Relaxed structures: Fm-3m Ac(100) on F-43m AlSb(100)

5 cells of Ac(100) on 4 of AlSb(100), with [031] along [01-1]; the film is strained by −2.5% and −2.5% in the plane and +5.5% along its normal. The learned potential PET-MAD placed the film on the substrate, for up to three pairs of terminations. DFT then relaxed up to 6 Å on each side of the interface, with the rest of the substrate held and the rest of the film rigid, and the same atoms of each slab alone.

The interface (Ac25Al32Sb32), relaxed in r2SCAN+rVV10:
89
Lattice="0 8.7189 0 -8.7189 0 0 0 0 50.4" pbc="T T F"
Sb -2.275 0.003 6.663
Sb -6.635 4.363 6.663
Al -2.163 1.557 8.671
Al -6.527 2.814 8.677
Al -6.522 5.917 8.671
Al -2.167 7.173 8.677
Sb -8.706 2.181 10.073
Sb -4.342 2.196 10.066
Sb -4.346 6.54 10.073
Sb -8.702 6.556 10.066
Al -8.699 0.006 11.629
Al -4.381 0.01 11.617
Al -4.339 4.366 11.629
Al -0.022 4.369 11.617
Sb -6.539 0 13.157
Sb -2.18 0 13.157
Sb -6.539 4.359 13.157
Sb -2.18 4.359 13.157
Al -6.539 2.18 14.698
Al -2.18 2.18 14.698
Al -6.539 6.539 14.698
Al -2.18 6.539 14.698
Sb -4.359 2.18 16.24
Sb 0 2.18 16.24
Sb -4.359 6.539 16.24
Sb 0 6.539 16.24
Al -4.359 0 17.781
Al 0 0 17.781
Al -4.359 4.359 17.781
Al 0 4.359 17.781
Sb -6.539 0 19.322
Sb -2.18 0 19.322
Sb -6.539 4.359 19.322
Sb -2.18 4.359 19.322
Al -6.539 2.18 20.864
Al -2.18 2.18 20.864
Al -6.539 6.539 20.864
Al -2.18 6.539 20.864
Sb -4.359 2.18 22.405
Sb 0 2.18 22.405
Sb -4.359 6.539 22.405
Sb 0 6.539 22.405
Al -4.359 0 23.946
Al 0 0 23.946
Al -4.359 4.359 23.946
Al 0 4.359 23.946
Sb -6.539 0 25.488
Sb -2.18 0 25.488
Sb -6.539 4.359 25.488
Sb -2.18 4.359 25.488
Al -6.669 2.151 27.04
Al -6.41 6.568 27.039
Al -2.297 2.202 27.054
Al -2.063 6.517 27.053
Sb -8.545 6.088 28.55
Sb -0.152 1.702 28.567
Sb -4.533 2.634 28.55
Sb -4.208 7.011 28.567
Al -3.99 0.58 30.134
Al -8.282 3.8 30.082
Al -4.793 4.919 30.091
Al -0.38 8.135 30.141
Sb -2.178 4.362 31.322
Sb -6.54 0 31.619
Ac -0.786 1.571 32.351
Ac -5.123 2.818 32.395
Ac -7.941 5.893 32.39
Ac -3.561 7.159 32.352
Ac -2.155 4.376 34.67
Ac -6.525 8.698 35.278
Ac -3.298 1.424 35.793
Ac -7.953 3.243 35.806
Ac -5.117 5.435 35.807
Ac -1.08 7.348 35.78
Ac -0.437 0.864 38.599
Ac -5.668 2.608 38.599
Ac -2.181 4.351 38.599
Ac -7.412 6.095 38.599
Ac -3.925 7.839 38.599
Ac -6.544 0.003 41.359
Ac -3.056 1.747 41.359
Ac -8.288 3.49 41.359
Ac -4.8 5.234 41.359
Ac -1.312 6.978 41.359
Ac -0.445 0.879 44.038
Ac -5.676 2.623 44.038
Ac -2.189 4.367 44.038
Ac -7.42 6.111 44.038
Ac -3.933 7.854 44.038

The strained slab of Fm-3m Ac(100) alone (Ac25), relaxed in r2SCAN+rVV10:
25
Lattice="0 8.7189 0 -8.7189 0 0 0 0 24" pbc="T T F"
Ac -0.42 0.849 6.373
Ac -5.66 2.594 6.39
Ac -2.174 4.34 6.399
Ac -7.405 6.081 6.38
Ac -3.923 7.835 6.37
Ac -8.274 3.466 9.147
Ac -3.047 1.718 9.152
Ac -4.796 5.217 9.153
Ac -1.298 6.961 9.154
Ac -6.535 8.702 9.15
Ac -0.431 0.854 11.985
Ac -5.663 2.598 11.985
Ac -2.175 4.342 11.985
Ac -7.406 6.085 11.985
Ac -3.919 7.829 11.985
Ac -3.05 1.737 14.745
Ac -8.282 3.481 14.745
Ac -4.794 5.224 14.745
Ac -1.307 6.968 14.745
Ac -6.538 8.712 14.745
Ac -0.439 0.869 17.424
Ac -5.67 2.613 17.424
Ac -2.183 4.357 17.424
Ac -7.414 6.101 17.424
Ac -3.927 7.844 17.424

The interface (Ac25Al32Sb32), relaxed in r2SCAN+rVV10:
89
Lattice="0 8.7189 0 -8.7189 0 0 0 0 50.4" pbc="T T F"
Sb -6.259 0.012 7.676
Sb -2.444 0.012 7.67
Sb -6.804 4.372 7.67
Sb -1.899 4.371 7.676
Al -8.712 0.039 8.409
Al -4.352 4.399 8.409
Al -6.523 2.194 9.256
Al -2.176 2.189 9.257
Al -6.535 6.549 9.257
Al -2.163 6.553 9.256
Sb -8.709 2.143 10.848
Sb -4.349 6.503 10.848
Sb -4.35 2.217 10.854
Sb -8.709 6.577 10.854
Al -4.359 0 12.386
Al 0 0 12.386
Al -4.359 4.359 12.386
Al 0 4.359 12.386
Sb -6.539 0 13.928
Sb -2.18 0 13.928
Sb -6.539 4.359 13.928
Sb -2.18 4.359 13.928
Al -6.539 2.18 15.469
Al -2.18 2.18 15.469
Al -6.539 6.539 15.469
Al -2.18 6.539 15.469
Sb -4.359 2.18 17.01
Sb 0 2.18 17.01
Sb -4.359 6.539 17.01
Sb 0 6.539 17.01
Al -4.359 0 18.552
Al 0 0 18.552
Al -4.359 4.359 18.552
Al 0 4.359 18.552
Sb -6.539 0 20.093
Sb -2.18 0 20.093
Sb -6.539 4.359 20.093
Sb -2.18 4.359 20.093
Al -6.539 2.18 21.634
Al -2.18 2.18 21.634
Al -6.539 6.539 21.634
Al -2.18 6.539 21.634
Sb -4.359 2.18 23.175
Sb 0 2.18 23.175
Sb -4.359 6.539 23.175
Sb 0 6.539 23.175
Al -4.359 0 24.717
Al 0 0 24.717
Al -4.359 4.359 24.717
Al 0 4.359 24.717
Sb -2.171 0.041 26.23
Sb -2.178 4.415 26.239
Sb -6.551 0.061 26.273
Sb -6.54 4.436 26.295
Al -6.584 2.245 27.817
Al -2.181 2.228 27.753
Al -6.537 6.637 27.85
Al -2.17 6.604 27.782
Sb -4.281 2.226 29.412
Sb -4.253 6.743 29.405
Sb -0.115 2.33 29.454
Sb -0.125 6.636 29.541
Ac -6.597 0.185 30.637
Ac -6.408 4.513 30.556
Ac -2.406 4.4 31.175
Ac -2.181 0.111 31.326
Al -8.304 2.682 32.45
Ac -8.566 6.077 32.911
Al -5.473 7.12 33.026
Ac -4.474 1.322 34.421
Ac -8.088 0.224 34.691
Ac -6.183 4.518 34.91
Ac -2.871 6.704 34.982
Ac -1.368 3.241 35.084
Ac -2.022 0.593 37.741
Ac -7.254 2.336 37.741
Ac -3.766 4.08 37.741
Ac -0.279 5.824 37.741
Ac -5.51 7.568 37.741
Ac -4.641 1.475 40.501
Ac -1.154 3.219 40.501
Ac -6.385 4.963 40.501
Ac -2.898 6.707 40.501
Ac -8.129 8.45 40.501
Ac -2.03 0.608 43.18
Ac -7.262 2.352 43.18
Ac -3.774 4.095 43.18
Ac -0.286 5.839 43.18
Ac -5.518 7.583 43.18
